Relaxed point defects in Sc4GeS2 (Cmcm)

Each is one defect in a periodic cell, named by the atoms that it adds and removes. Nearby atoms may have rearranged, and its site needn't be the most stable one. Unless it was free, the lattice is the bulk crystal's, which may come from another functional.

One Sc vacancy (Ge10S20Sc39), relaxed in r2SCAN:
69
Lattice="-9.3332 -5.981 0 18.6664 0 0 0 0 12.1774" pbc="T T T"
Sc 3.76 0 0
Sc 7.482 0 0
Sc 11.184 0 0
Sc 14.907 0 0
S 9.333 -1.653 0.743
S -1.869 -1.599 0.715
S 1.869 -1.599 0.715
S 5.617 -1.631 0.739
S 13.05 -1.631 0.739
Sc 7.477 -3.282 1.52
Sc 11.189 -3.282 1.52
Sc -3.728 -3.243 1.497
Sc 0 -3.222 1.493
Sc 3.728 -3.243 1.497
Ge -5.601 -4.703 3.04
Ge -1.861 -4.693 3.03
Ge 1.861 -4.693 3.03
Ge 5.601 -4.703 3.04
Sc 5.619 -0.658 3.044
Sc 13.047 -0.658 3.044
Sc 1.818 -0.628 3.012
Sc 16.848 -0.628 3.012
Sc 9.333 -0.679 3.054
Ge 9.333 -4.624 3.26
Sc -3.739 -3.253 4.579
Sc 3.739 -3.253 4.579
Sc 0 -3.235 4.553
Sc 7.448 -3.233 4.636
Sc 11.219 -3.233 4.636
S -1.869 -1.615 5.32
S 1.869 -1.615 5.32
S 5.583 -1.613 5.362
S 9.333 -1.613 5.388
S 13.083 -1.613 5.362
Sc 0 0 6.089
Sc 3.726 0 6.089
Sc 7.46 0 6.089
Sc 11.207 0 6.089
Sc 14.94 0 6.089
S -3.75 -4.368 6.815
S 0 -4.368 6.789
S 3.75 -4.368 6.815
S 7.465 -4.366 6.857
S 11.202 -4.366 6.857
Sc -1.886 -2.748 7.541
Sc 1.886 -2.748 7.541
Sc 5.595 -2.728 7.598
Sc 9.333 -2.746 7.624
Sc 13.072 -2.728 7.598
Ge 0 -1.357 8.918
Sc -3.714 -5.323 9.133
Sc 0 -5.302 9.123
Sc 3.714 -5.323 9.133
Ge 3.733 -1.278 9.137
Ge 7.472 -1.288 9.147
Ge 11.194 -1.288 9.147
Ge 14.934 -1.278 9.137
Sc -7.515 -5.353 9.166
Sc 7.515 -5.353 9.166
Sc 9.333 -2.759 10.684
Sc -1.856 -2.699 10.658
Sc 1.856 -2.699 10.658
Sc 5.605 -2.738 10.681
Sc 13.061 -2.738 10.681
S -3.716 -4.35 11.439
S 3.716 -4.35 11.439
S 0 -4.328 11.435
S 7.464 -4.382 11.463
S 11.203 -4.382 11.463

One S vacancy (Ge10S19Sc40), relaxed in r2SCAN:
69
Lattice="-9.3332 -5.981 0 18.6664 0 0 0 0 12.1774" pbc="T T T"
Sc -1.839 -5.959 0.124
Sc 1.839 -5.959 0.124
Sc -5.609 -5.894 0.113
Sc 5.609 -5.894 0.113
Sc 9.333 -5.844 0.152
S -1.85 -1.574 0.728
S 1.85 -1.574 0.728
S 5.569 -1.58 0.716
S 13.097 -1.58 0.716
Sc -3.709 -3.207 1.485
Sc 0 -3.217 1.497
Sc 3.709 -3.207 1.485
Sc 7.42 -3.19 1.478
Sc 11.247 -3.19 1.478
Ge -5.59 -4.679 2.949
Ge 5.59 -4.679 2.949
Ge 9.333 -4.585 2.899
Sc 9.333 -0.757 2.923
Ge -1.845 -4.704 2.997
Ge 1.845 -4.704 2.997
Sc 5.611 -0.652 3.041
Sc 13.055 -0.652 3.041
Sc 1.833 -0.62 3.052
Sc 16.834 -0.62 3.052
Sc -3.72 -3.282 4.576
Sc 0 -3.266 4.58
Sc 3.72 -3.282 4.576
Sc 7.452 -3.279 4.564
Sc 11.214 -3.279 4.564
S -1.866 -1.634 5.346
S 1.866 -1.634 5.346
S 5.593 -1.648 5.341
S 9.333 -1.649 5.311
S 13.074 -1.648 5.341
Sc 7.472 -0.083 6.207
Sc 11.195 -0.083 6.207
Sc 0 -0.106 6.309
Sc 3.731 -0.091 6.252
Sc 14.936 -0.091 6.252
S -3.73 -4.399 6.812
S 0 -4.406 6.817
S 3.73 -4.399 6.812
S 7.468 -4.389 6.811
S 11.198 -4.389 6.811
Sc -1.862 -2.77 7.579
Sc 1.862 -2.77 7.579
Sc 5.597 -2.771 7.578
Sc 9.333 -2.759 7.584
Sc 13.069 -2.771 7.578
Sc -7.459 -5.324 9.147
Sc -3.734 -5.338 9.142
Sc 3.734 -5.338 9.142
Sc 7.459 -5.324 9.147
Ge 0 -1.296 9.069
Ge 3.728 -1.312 9.075
Ge 7.464 -1.317 9.067
Ge 11.203 -1.317 9.067
Ge 14.939 -1.312 9.075
Sc 0 -5.35 9.152
Sc -1.843 -2.715 10.68
Sc 1.843 -2.715 10.68
Sc 5.59 -2.718 10.676
Sc 13.077 -2.718 10.676
Sc 9.333 -2.606 10.793
S -3.703 -4.356 11.444
S 3.703 -4.356 11.444
S 7.471 -4.319 11.428
S 11.196 -4.319 11.428
S 0 -4.376 11.459
